Relaxed structures: amorphous Ta79Si13Hf8 oxide

A learned potential made each cell by melting and quenching, and DFT then relaxed it at 0 K.

A cell of the glass, with its volume free (Hf2O72Si4Ta24), relaxed in r2SCAN+rVV10:
102
Lattice="11.3703 0 0 0 11.3703 0 0 0 11.3703" pbc="T T T"
Ta 8.761 3.333 0.12
O 8.513 10.398 0.22
O 4.609 3.083 0.287
O 6.647 5.821 0.37
Ta 4.235 8.983 0.569
O 9.154 5.214 0.654
O 11.179 9.725 0.782
O 8.56 8.115 1.003
O 3.112 5.091 1.081
O 7.206 3.21 1.166
O 3.112 7.662 1.234
O 10.198 2.916 1.365
Si 5.647 2.81 1.477
Ta 8.003 6.403 1.531
O 1.991 10.815 1.557
O 0.585 5.373 1.677
Ta 9.628 9.975 1.738
O 5.76 1.262 1.913
O 4.799 10.163 1.884
Ta 0.272 3.637 2.296
Ta 2.207 6.325 2.322
O 10.51 0.139 2.651
O 1.257 2.066 2.653
O 6.322 6.568 2.656
O 5.264 3.754 2.779
O 8.028 10.928 2.813
Ta 6.148 11.052 2.924
Ta 1.215 0.176 3.049
O 1.059 7.571 3.126
O 8.712 5.881 3.271
O 3.718 6.453 3.499
O 9.771 9.051 3.474
Ta 5.275 5.418 3.63
O 1.834 4.635 3.733
O 10.708 3.696 3.932
O 6.178 9.309 3.94
O 2.683 0.355 4.186
O 0.495 10.265 4.274
O 5.416 0.45 4.448
Hf 9.687 10.948 4.63
O 8.891 1.588 4.684
Hf 0.097 8.301 4.692
O 6.548 5.441 5.075
Ta 8.734 5.988 5.123
O 3.367 2.575 5.318
O 10.461 6.615 5.269
Ta 10.04 2.758 5.465
Ta 2.261 4.105 5.46
O 4.1 4.95 5.467
Ta 3.938 0.784 5.624
O 8.051 10.442 5.616
O 10.995 0.843 5.666
Ta 6.78 9.059 5.665
O 8.929 4.275 5.899
O 7.97 7.577 5.864
O 1.733 8.344 5.859
O 0.866 2.846 6.079
O 5.306 7.742 6.065
O 10.354 9.421 6.247
O 3.542 10.375 6.3
Ta 5.247 6.011 6.655
O 5.353 1.33 6.813
O 1.653 5.394 6.751
Si 2.363 9.439 6.876
O 6.004 10.017 7.141
Ta 0.676 1.149 7.288
O 1.137 10.525 7.298
O 10.108 2.512 7.444
O 2.694 1.199 7.458
O 3.83 6.235 7.801
O 6.552 5.464 7.866
O 7.805 1.242 8.045
Ta 6.187 0.227 8.118
O 0.17 7.565 8.13
Ta 10.783 9.298 8.121
Ta 1.969 6.674 8.165
O 2.7 8.505 8.172
O 10.482 0.132 8.351
O 0.832 2.176 8.871
Si 3.291 1.418 9.038
Ta 9.393 1.571 8.962
O 9.201 9.134 9.097
O 4.739 0.705 9.233
O 3.355 3.005 9.279
O 6.856 10.437 9.546
O 2.117 5.702 9.739
O 7.545 7.26 9.699
O 0.535 9.73 9.673
Ta 6.67 5.599 9.822
O 7.854 4.148 9.932
O 4.79 5.3 10.046
O 2.368 0.642 10.096
O 10.34 3.092 10.113
Ta 7.732 9.092 10.439
Si 0.457 2.409 10.454
O 8.459 1.593 10.627
Ta 3.316 4.307 10.751
O 3.041 9.721 10.781
Ta 1.288 10.701 11.039
O 0.099 0.925 11.067
O 5.901 8.606 11.196
O 1.452 3.318 11.323

A cell of the glass, with its volume free (Hf3O69Si4Ta22), relaxed in r2SCAN+rVV10:
98
Lattice="11.3177 0 0 0 11.3177 0 0 0 11.3177" pbc="T T T"
O 4.438 7.601 0.002
O 2.167 1.328 0.133
Hf 3.077 3.45 0.257
O 1.209 4.15 0.301
O 2.562 9.203 0.432
O 4.817 2.385 0.575
O 9.891 6.073 0.611
O 8.787 9.82 0.732
O 7.166 0.931 0.837
Ta 8.839 7.555 0.879
O 10.794 8.428 0.871
Ta 3.005 6.879 1.144
O 0.383 10.626 1.08
O 7.192 6.721 1.371
O 3.444 5.134 1.478
Ta 6.202 2.287 1.749
O 6.719 4.089 1.655
O 4.86 10.202 1.677
Ta 1.52 0.752 1.812
O 2.651 2.504 2.216
Ta 10.264 9.772 2.337
Si 6.785 5.545 2.409
O 3.573 7.993 2.54
O 0.1 1.598 2.615
O 1.343 6.632 2.553
O 9.119 8.306 2.711
O 9.37 0.013 2.787
O 2.666 11.024 2.801
O 9.726 3.511 2.989
O 5.394 5.866 3.148
O 5.076 1.904 3.28
O 7.561 1.765 3.352
Ta 4.007 9.638 3.423
O 7.956 5.408 3.498
Ta 9.682 1.743 3.643
O 0.185 9.613 3.768
Ta 3.028 2.855 4.019
O 5.568 8.6 4.111
O 1.747 4.154 4.221
Ta 1.293 6.104 4.283
Ta 6.305 0.882 4.585
Ta 9.194 4.53 4.612
Si 4.632 5.609 4.564
O 4.868 11.018 4.576
O 4.405 3.989 4.69
O 3.168 6.287 4.683
O 2.703 9.267 4.716
O 10.814 5.428 4.78
O 7.516 10.719 4.755
O 10.812 0.957 5.006
O 2.253 1.509 5.049
Si 1.122 9.209 5.063
O 9.091 2.731 5.248
O 8.042 7.447 5.223
Ta 6.98 8.929 5.258
O 0.833 7.648 5.371
O 5.592 6.113 5.735
O 6.154 1.721 6.22
O 8.054 4.926 6.178
O 0.956 10.33 6.221
Ta 0.827 0.938 6.323
O 0.59 2.891 6.799
Ta 7.135 6.417 6.837
O 6.496 8.448 6.981
O 8.147 0.22 7.127
O 9.763 9.354 7.162
O 3.297 4.355 7.468
O 2.271 1.144 7.675
Si 9.445 10.836 7.745
O 10.635 0.63 7.837
Ta 7.141 1.705 7.93
O 8.748 6.815 7.913
O 8.703 2.666 8.228
Ta 1.739 3.405 8.201
O 6.012 5.757 8.301
O 5.849 2.978 8.608
Ta 4.724 4.446 8.727
Ta 9.484 8.247 8.802
O 0.891 4.894 8.88
O 9.012 10.225 9.266
O 6.911 0.653 9.414
O 0.69 2.158 9.451
Ta 10.12 2.264 9.483
O 3.13 2.743 9.534
O 11.146 7.869 9.542
Hf 2.393 0.591 9.58
O 1.06 10.388 9.749
O 3.925 10.712 9.996
O 10.042 3.906 10.269
O 4.126 4.874 10.395
O 8.456 7.886 10.353
O 9.433 1.06 10.687
Hf 0.094 5.382 10.729
O 6.435 9.767 10.781
Ta 7.898 11.026 10.895
Ta 0.88 8.996 11.002
O 1.526 6.978 11.157
Ta 4.633 9.507 11.284

A cell of the glass, with its volume free (Hf2O72Si4Ta24), relaxed in r2SCAN+rVV10:
102
Lattice="11.3976 0 0 0 11.3976 0 0 0 11.3976" pbc="T T T"
O 7.056 4.987 0.293
Ta 7.475 8.51 0.55
O 10.857 5.532 0.751
Ta 5.314 5.64 0.884
O 2.193 6.95 0.9
O 8.714 7.11 0.923
O 2.418 2.007 1.044
O 5.924 7.507 0.966
O 4.218 3.934 1.115
O 9.601 11.362 1.417
Hf 11.292 10.422 1.625
O 6.97 2.447 1.654
Ta 0.94 5.957 1.856
O 11.338 8.414 1.873
O 7.578 9.708 2.043
O 1.723 4.357 2.244
O 4.608 1.773 2.637
Si 8.661 10.791 2.628
Ta 3.035 2.887 2.709
O 5.187 5.781 2.738
O 0.586 0.049 3.104
Ta 6.356 1.699 3.344
O 8.064 0.663 3.419
O 9.743 9.786 3.372
O 9.345 6.574 3.499
O 0.593 6.551 3.567
Ta 10.604 7.984 3.646
O 2.053 1.933 3.98
O 3.823 3.924 4.039
O 5.727 11.313 3.964
Si 0.828 0.967 4.407
O 6.278 3.24 4.366
Ta 5.211 5.106 4.559
O 9.596 4.343 4.71
O 6.97 5.992 4.747
O 11.031 1.972 4.886
O 0.396 8.834 4.918
O 3.72 6.228 5.179
Ta 8.753 5.944 5.334
Si 6.162 10.612 5.324
O 9.524 7.817 5.413
O 7.455 9.615 5.462
O 1.218 0.001 5.658
O 4.867 9.861 5.945
Ta 10.698 3.472 6.041
O 6.535 0.424 6.314
O 10.109 10.489 6.421
O 5.15 4.762 6.521
Ta 0.6 9.817 6.511
O 7.875 4.593 6.68
Ta 8.871 9.133 6.661
O 10.417 5.518 6.762
O 2.304 8.934 6.805
O 1.013 3.342 6.868
O 5.131 7.392 6.996
Ta 3.502 6.019 7.068
O 1.577 6.35 7.123
O 8.037 7.262 7.185
O 9.718 2.784 7.391
Ta 4.058 9.068 7.42
O 10.829 8.325 7.569
O 5.83 2.367 7.705
Si 6.637 0.987 7.791
Ta 6.544 4.14 7.791
O 3.17 4.391 7.959
O 8.212 0.927 8.227
Ta 11.387 6.55 8.17
O 0.858 10.704 8.332
O 8.049 9.585 8.359
Ta 6.641 7.437 8.469
O 3.711 10.601 8.529
O 3.405 7.326 8.617
Ta 1.63 3.471 8.734
O 6.057 5.671 8.824
O 5.468 8.923 8.891
O 6.158 0.055 9.034
O 0.445 4.833 9.073
O 7.676 3.481 9.238
Hf 9.39 2.274 9.303
O 2.322 1.64 9.524
O 0.024 2.323 9.452
O 9.791 6.253 9.593
O 10.06 0.282 9.735
Ta 0.655 0.447 9.731
O 1.057 7.349 9.71
Ta 8.121 10.851 9.865
O 7.393 7.531 10.148
Ta 4.735 10.48 10.15
O 2.586 3.973 10.38
Ta 2.774 7.425 10.485
O 5.463 2.894 10.559
O 7.948 1.277 10.747
O 3.492 9.122 10.846
O 4.192 6.166 10.856
O 4.227 0.605 11.024
O 8.929 9.569 10.954
O 6.518 10.091 10.973
Ta 3.566 2.53 11.076
O 9.167 3.65 11.097
Ta 9.231 5.641 11.208
Ta 7.197 2.966 11.278
O 0.88 10.964 11.35

A cell of the glass, with its volume free (Hf2O72Si4Ta24), relaxed in r2SCAN+rVV10:
102
Lattice="11.5445 0 0 0 11.5445 0 0 0 11.5445" pbc="T T T"
O 1.702 9.152 0.182
O 7.896 8.68 0.368
O 6.263 4.389 0.628
O 4.135 2.782 0.841
Si 7.322 5.571 0.804
O 1.03 11.404 0.807
O 1.787 6.651 0.928
Ta 6.281 2.482 1.007
Ta 7.128 10.273 0.995
O 10.965 1.989 1.079
O 6.226 0.548 1.237
O 8.799 11.142 1.378
O 8.084 2.591 1.457
Ta 9.843 3.512 1.62
O 8.629 5.159 1.76
Ta 1.45 8.322 1.849
O 6.674 6.614 1.901
O 11.473 4.576 1.972
O 1.953 1.963 2.396
Ta 0.752 0.562 2.474
O 2.924 4.793 2.469
O 11.431 9.277 2.483
O 6.489 10.074 2.705
O 9.501 7.556 2.803
O 2.892 8.92 2.777
O 5.523 2.314 2.884
Hf 3.496 3.011 3.047
Si 9.116 11.447 2.971
O 10.554 0.583 3.229
Ta 1.198 5.092 3.248
Ta 7.973 6.635 3.288
O 0.919 7.019 3.334
Ta 5.975 0.437 3.417
O 9.857 3.149 3.48
Si 10.249 8.827 3.532
O 4.21 11.301 3.463
O 7.894 0.719 3.585
O 9.19 10.008 3.711
O 1.629 11.095 3.77
O 1.735 3.592 4.365
O 7.126 7.839 4.398
O 8.254 5.244 4.511
Ta 3.126 9.956 4.498
O 11.23 5.25 4.763
O 4.636 8.743 4.803
O 4.125 3.296 4.975
O 10.689 8.324 4.981
Ta 9.685 4.082 5.121
O 2.321 5.947 5.094
O 5.894 0.731 5.261
Hf 0.736 7.303 5.468
Si 6.077 8.474 5.467
O 1.915 8.867 5.487
O 8.536 2.579 5.799
Ta 2.921 4.378 5.927
O 6.622 9.882 6.045
O 3.688 10.964 6.124
O 10.973 2.901 6.267
O 6.018 7.322 6.629
Ta 5.404 11.199 6.802
O 9.623 4.785 7.007
O 4.251 5.249 7
O 0.248 6.47 7.249
Ta 9.492 2.063 7.309
O 1.68 3.956 7.29
O 9.764 0.168 7.428
Ta 11.388 4.522 7.686
O 5.727 1.215 7.875
Ta 5.439 6.275 8.071
O 5.294 9.968 8.284
O 11.112 9.079 8.36
O 8.055 2.499 8.468
O 9.217 7.132 8.605
O 10.782 2.8 8.698
O 6.257 4.658 8.684
Ta 6.196 2.719 8.925
O 4.042 7.082 8.996
Ta 10.246 10.679 8.955
Ta 11.125 7.268 9.137
O 4.22 2.897 9.273
O 11.233 5.282 9.383
O 6.496 7.715 9.354
O 0.592 11.13 9.537
O 8.753 9.755 9.554
O 1.443 7.294 9.716
O 3.216 9.772 9.748
Ta 4.957 8.959 9.881
O 9.98 0.678 10.193
Ta 8.388 7.817 10.169
O 6.424 2.113 10.647
Ta 10.91 2.268 10.645
O 1.209 2.752 10.603
O 3.06 4.828 10.736
Ta 1.979 10.814 10.703
O 3.028 0.847 10.76
Ta 3.132 2.819 10.769
Ta 2.791 6.67 10.845
O 10.304 7.752 10.778
O 7.879 6.142 10.976
O 5.822 10.092 11.062
O 9.804 3.663 11.165
O 4.239 7.768 11.356

A cell of the glass, with its volume free (Hf3O72Si3Ta24), relaxed in r2SCAN+rVV10:
102
Lattice="11.2103 0 0 0 11.2103 0 0 0 11.2103" pbc="T T T"
O 0.733 0.216 0.012
Ta 1.867 2.057 0.012
O 0.078 2.75 0.006
Ta 2.326 10.12 0.045
O 3.48 8.652 0.097
Hf 9.684 4.193 0.306
O 3.295 0.455 0.43
O 7.528 4.463 0.521
O 0.268 5.385 0.624
O 5.711 6.429 0.703
O 6.899 9.499 0.918
Ta 4.005 6.989 1.134
O 9.192 6.082 1.467
O 10.282 0.991 1.825
O 2.543 2.367 1.795
Ta 7.315 6.14 1.809
O 1.657 9.672 1.792
O 5.333 2.796 1.886
O 5.198 11.094 2.079
O 10.13 3.798 2.289
O 4.462 8.305 2.374
Ta 4.086 1.353 2.456
O 3.507 5.803 2.552
O 0.33 7.408 2.595
Ta 5.968 9.44 2.638
Ta 10.801 5.71 2.731
O 7.072 7.716 2.737
O 7.959 2.435 2.951
O 6.905 5.028 3.195
O 10.084 9.471 3.221
Ta 9.846 2.012 3.251
Ta 0.728 9.218 3.357
Ta 6.344 3.199 3.491
O 1.132 4.923 3.493
O 2.89 0.626 3.733
O 7.229 10.086 3.952
Ta 2.94 4.863 4.141
O 5.024 1.847 4.173
O 9.607 5.791 4.188
O 9.287 0.576 4.304
O 0.258 2.24 4.284
O 4.805 9.647 4.32
O 4.782 4.335 4.49
O 0.833 10.77 4.455
Ta 8.909 9.921 4.671
O 1.543 8.203 4.769
O 2.624 3.113 4.907
Ta 1.667 1.257 5.059
O 6.967 2.975 5.344
O 9.045 8.078 5.309
O 2.753 6.062 5.591
Si 1.522 7.083 5.923
O 0.156 6.236 6
Hf 4.62 2.931 6.133
Ta 9.466 6.377 6.051
Ta 4.737 9.451 6.112
O 3.226 1.32 6.481
O 9.63 2.25 6.472
O 5.252 7.677 6.514
O 9.204 10.441 6.464
O 8.807 4.672 6.602
O 0.775 0.74 6.812
O 3.052 9.921 6.761
O 6.046 10.51 6.807
O 5.835 4.692 6.927
Ta 7.883 2.948 7.021
O 7.831 6.889 7.313
Ta 10.058 0.629 7.438
O 5.915 2.111 7.42
O 1.632 7.812 7.368
O 3.387 3.765 7.606
Ta 5.878 6.322 7.705
Ta 2.639 0.236 8.031
O 8.134 1.118 7.957
O 10.166 7.349 8.014
O 10.725 10.012 8.367
Hf 6.296 0.374 8.564
O 4.192 6.313 8.639
Ta 0.463 8.502 8.659
O 4.283 0.105 8.797
O 7.648 3.643 8.837
O 10.421 1.23 9.184
Ta 3.297 4.701 9.16
Ta 8.606 6.828 9.186
O 2.041 1.433 9.336
O 1.422 5.375 9.254
O 1.933 9.849 9.313
O 6.79 6.331 9.436
O 6.956 9.925 9.475
O 5.069 4.129 9.949
O 9.516 5.396 9.882
O 6.291 1.514 10.291
Ta 6.673 3.311 10.388
O 0.587 7.656 10.393
O 8.596 8.17 10.507
O 2.738 3.549 10.628
Si 1.149 6.118 10.687
Si 7.787 9.593 10.798
Ta 10.083 0.986 11.036
O 8.981 10.687 11.005
O 8.772 2.405 11.066
O 2.704 6.179 11.18

A cell of the glass, with its volume free (Hf2O72Si4Ta24), relaxed in r2SCAN+rVV10:
102
Lattice="11.3254 0 0 0 11.3254 0 0 0 11.3254" pbc="T T T"
O 10.426 9.316 0.123
O 8.425 8.057 0.405
O 2.396 10.616 0.515
Si 1.349 6.476 0.631
O 5.765 7.273 0.655
O 1.217 4.859 0.774
O 7.808 5.2 0.866
O 10.731 2.417 1.102
Ta 1.17 3.018 1.078
O 7.544 2.705 1.214
O 2.743 6.815 1.345
Ta 9.21 3.69 1.357
O 0.13 7.173 1.485
Ta 3.758 0.148 1.59
Ta 5.749 3.142 1.621
Ta 4.126 8.118 1.575
Ta 9.963 8.291 1.725
O 4.858 9.978 1.715
O 2.433 1.827 1.926
O 4.923 4.837 2.047
O 5.053 1.518 2.226
O 10.17 4.937 2.34
O 8.666 7.434 2.843
O 10.28 9.747 2.807
O 2.904 8.901 2.931
O 5.034 7.31 3.05
O 9.079 2.909 3.301
O 1.001 3.276 3.286
O 2.884 0.124 3.512
O 6.19 3.676 3.755
Ta 5.225 5.619 3.791
Ta 2.208 1.9 3.981
Hf 10.782 4.527 4.267
O 7.069 0.955 4.44
O 3.831 2.541 4.459
O 9.915 0.453 4.575
O 4.998 9.977 4.61
O 3.635 5.566 4.728
O 6.706 6.36 4.711
Ta 8.428 7.266 4.749
O 7.858 9.38 4.718
Ta 3.002 9.64 4.653
Ta 10.538 9.893 4.77
Ta 8.913 1.992 4.936
O 9.265 5.614 4.915
O 0.847 5.854 4.894
O 10.241 8.062 4.903
O 1.053 10.008 4.856
Ta 5.667 2.531 5.227
Ta 6.57 10.582 5.343
O 10.289 3.088 5.624
O 2.915 8.057 5.601
O 1.453 1.541 5.657
Ta 2.286 6.261 6.037
O 7.433 2.892 6.095
O 3.222 10.851 6.271
O 4.933 3.731 6.443
O 5.706 1.012 6.506
O 9.956 10.058 6.6
O 2.059 4.503 6.781
O 8.266 7.473 6.794
O 8.602 0.937 6.909
O 6.565 9.869 7.098
O 6.831 5.074 7.174
Ta 2.156 0.624 7.269
O 4.127 6.166 7.29
O 1.461 6.994 7.678
O 9.641 5.032 7.835
O 0.645 11.049 7.753
Ta 10.074 0.113 7.872
Ta 7.012 1.905 7.917
Ta 8.121 6.113 7.989
O 2.468 2.401 8.092
Ta 5.114 4.888 8.07
Si 2.073 3.971 8.275
O 10.667 1.878 8.495
O 5.489 2.809 8.719
Si 6.444 10.086 8.705
O 8.276 2.942 8.813
O 3.114 0.342 8.948
O 10.806 8.211 8.941
O 6.876 0.337 8.961
Ta 10.151 3.615 9.023
O 0.664 4.209 9.008
Si 1.067 7.784 9.028
O 3.431 4.348 9.145
O 1.949 9.151 9.198
O 4.951 9.852 9.196
O 6.403 5.86 9.44
O 9.467 10.651 9.401
O 7.446 9.06 9.463
O 8.712 6.831 9.719
Hf 3.799 2.163 9.892
Ta 9.345 8.794 10.003
Ta 3.301 10.06 10.179
O 1.241 6.901 10.398
O 2.005 2.494 10.828
O 9.76 4.038 10.789
O 3.79 8.478 11.032
O 4.338 0.569 11.087
Ta 7.207 6.583 11.144
O 4.906 3.134 11.316
